Relaxed surfaces of SiAs3Hf2 (P-4m2)

Miller indices refer to the conventional cell with roughly a = 3.6 Å, c = 8.2 Å. A slab's termination, or an adsorbate's site, needn't be the most stable one. Unless it was free, the lattice is the bulk crystal's, which may come from another functional.

A (001) slab (6 As, 4 Hf and 2 Si atoms), relaxed in r2SCAN:
12
Lattice="3.6443 0 0 0 3.6443 0 0 0 29.4668" pbc="T T F"
As 0 1.822 7.531
Hf 1.822 0 8.472
Si 0 0 10.642
As 1.822 1.822 10.655
Hf 0 1.822 12.804
As 1.822 0 13.788
As 0 1.822 15.679
Hf 1.822 0 16.662
Si 0 0 18.824
As 1.822 1.822 18.812
Hf 0 1.822 20.995
As 1.822 0 21.936
